Relaxed crystal structures

LaBeBO4 (I-4), relaxed in r2SCAN:
{"group": "I-4", "cell": {"a": 4.836, "c": 6.454}, "sites": [["B", "2a", 0, 0, 0], ["La", "2b", 0, 0, 0.5], ["Be", "2c", 0, 0.5, 0.25], ["O", "8g", 0.1117, 0.2261, 0.1311]]}
